Relaxed structures: Im-3m Mo(110) on I-42m Cu2ZnGeSe4(001)

9 cells of Mo(110) on 2 of Cu2ZnGeSe4(001), with [1-1-1] along [110]; the film is strained by +2.0% and −3.9% in the plane and +0.6% along its normal. The learned potential PET-MAD placed the film on the substrate, for up to three pairs of terminations. DFT then relaxed up to 6 Å on each side of the interface, with the rest of the substrate held and the rest of the film rigid, and the same atoms of each slab alone.

The interface (Cu16Ge8Mo54Se32Zn8), relaxed in r2SCAN+rVV10:
118
Lattice="5.5615 5.5615 0 -5.5615 5.5615 0 0 0 48" pbc="T T F"
Cu -2.785 5.577 7.351
Cu 2.776 5.577 7.351
Se -1.16 1.509 7.54
Se 1.171 4.062 7.541
Se -1.16 7.07 7.54
Se 1.171 9.623 7.541
Zn 2.779 2.779 8.952
Ge -0.001 5.56 9.012
Ge 5.56 5.56 9.012
Zn 2.779 8.341 8.952
Se -1.377 4.201 10.45
Se 4.185 4.201 10.45
Se -4.187 6.922 10.45
Se 1.375 6.922 10.45
Cu 0 2.781 11.792
Cu -2.781 5.562 11.792
Cu 2.781 5.562 11.792
Cu 0 8.342 11.792
Se -1.417 1.417 13.136
Se -4.144 4.144 13.136
Se 1.417 4.144 13.136
Se -1.417 6.979 13.136
Zn 0 0 14.576
Ge -2.781 2.781 14.576
Ge 2.781 2.781 14.576
Zn 0 5.562 14.576
Se 1.417 1.417 16.015
Se -1.417 4.144 16.015
Se 4.144 4.144 16.015
Se 1.417 6.979 16.015
Cu 0 2.781 17.36
Cu -2.781 5.562 17.36
Cu 2.781 5.562 17.36
Cu 0 8.342 17.36
Se -1.364 1.364 18.704
Se -4.198 4.198 18.704
Se 1.363 4.198 18.704
Se -1.364 6.925 18.704
Ge 0 0 20.144
Zn -2.781 2.781 20.144
Zn 2.781 2.781 20.144
Ge 0 5.562 20.144
Se 1.363 1.364 21.583
Se -1.363 4.198 21.583
Se 4.198 4.198 21.583
Se 1.363 6.925 21.583
Cu 0.116 2.891 22.936
Cu -2.803 5.555 22.86
Cu 0.016 8.334 22.936
Cu 2.798 5.621 22.987
Se -4.043 4.092 24.242
Se -1.489 6.969 24.205
Se -1.324 1.514 24.254
Se 1.357 4.243 24.482
Zn -0.455 10.618 25.229
Ge 2.299 7.742 25.63
Ge -2.17 8.899 25.619
Zn -0.558 5.27 25.702
Se -1.913 3.775 27.264
Cu 1.466 3.77 27.439
Se -4.418 6.138 27.497
Se -0.079 6.914 27.614
Cu -2.384 7.617 27.553
Se 3.213 5.704 27.792
Mo -3.328 4.668 29.335
Mo -0.786 3.478 29.541
Mo 1.007 5.367 29.514
Mo -0.339 0.345 29.579
Mo 1.536 2.18 29.589
Mo 3.445 3.94 29.619
Mo 0.4 8.421 29.626
Mo -1.505 6.499 29.743
Mo 2.847 7.31 29.71
Mo -0.561 1.912 31.799
Mo 1.291 3.772 31.805
Mo -1.184 4.979 31.791
Mo 3.114 5.626 31.789
Mo -3.69 6.227 31.816
Mo 0.671 6.872 31.802
Mo -1.815 8.075 31.822
Mo 0.054 9.965 31.77
Mo -3.037 3.184 31.853
Mo -0.278 0.372 34.038
Mo 1.584 2.223 34.047
Mo 3.446 4.081 34.045
Mo -3.351 4.7 34.043
Mo 0.968 5.305 34.042
Mo 2.819 7.171 34.045
Mo -0.878 3.459 34.057
Mo -1.5 6.555 34.05
Mo 0.349 8.408 34.059
Mo -0.576 1.917 36.281
Mo -3.047 3.153 36.281
Mo 1.278 3.771 36.281
Mo -1.194 5.007 36.281
Mo 3.132 5.625 36.281
Mo -3.665 6.243 36.281
Mo 0.66 6.861 36.281
Mo -1.812 8.097 36.281
Mo 0.042 9.95 36.281
Mo -0.265 0.369 38.516
Mo 1.589 2.222 38.516
Mo -0.883 3.458 38.516
Mo 3.443 4.076 38.516
Mo -3.354 4.694 38.516
Mo 0.971 5.312 38.516
Mo -1.501 6.548 38.516
Mo 2.825 7.166 38.516
Mo 0.353 8.402 38.516
Mo -0.574 1.915 40.67
Mo -3.046 3.151 40.67
Mo 1.28 3.769 40.67
Mo -1.192 5.005 40.67
Mo 3.134 5.623 40.67
Mo -3.664 6.241 40.67
Mo 0.662 6.859 40.67
Mo -1.81 8.095 40.67
Mo 0.044 9.948 40.67

The strained slab of Im-3m Mo(110) alone (Mo54), relaxed in r2SCAN+rVV10:
54
Lattice="5.5615 5.5615 0 -5.5615 5.5615 0 0 0 25.6" pbc="T T F"
Mo -0.279 0.367 7.286
Mo 1.574 2.221 7.286
Mo -0.897 3.456 7.286
Mo 3.428 4.074 7.287
Mo -3.369 4.693 7.286
Mo 0.956 5.31 7.287
Mo -1.515 6.546 7.286
Mo 2.811 7.164 7.287
Mo 0.338 8.4 7.287
Mo -0.589 1.913 9.425
Mo -3.061 3.149 9.425
Mo 1.265 3.767 9.425
Mo -1.207 5.003 9.425
Mo 3.119 5.62 9.424
Mo -3.679 6.238 9.425
Mo 0.647 6.856 9.425
Mo -1.825 8.092 9.425
Mo 0.029 9.946 9.425
Mo -0.28 0.369 11.679
Mo 1.574 2.223 11.679
Mo -0.898 3.458 11.679
Mo 3.428 4.077 11.679
Mo -3.369 4.695 11.679
Mo 0.956 5.312 11.679
Mo -1.516 6.548 11.679
Mo 2.81 7.166 11.679
Mo 0.337 8.402 11.679
Mo -0.589 1.914 13.914
Mo -3.061 3.15 13.914
Mo 1.265 3.768 13.914
Mo -1.207 5.004 13.914
Mo 3.118 5.622 13.914
Mo -3.679 6.24 13.914
Mo 0.647 6.857 13.914
Mo -1.825 8.093 13.914
Mo 0.029 9.947 13.914
Mo -0.278 0.365 16.149
Mo 1.575 2.219 16.149
Mo -0.896 3.455 16.149
Mo 3.429 4.073 16.149
Mo -3.368 4.691 16.149
Mo 0.958 5.309 16.149
Mo -1.514 6.545 16.149
Mo 2.811 7.163 16.149
Mo 0.34 8.399 16.149
Mo -0.588 1.912 18.304
Mo -3.059 3.148 18.304
Mo 1.266 3.766 18.304
Mo -1.206 5.002 18.304
Mo 3.12 5.62 18.304
Mo -3.677 6.238 18.304
Mo 0.648 6.855 18.304
Mo -1.824 8.091 18.304
Mo 0.03 9.945 18.304
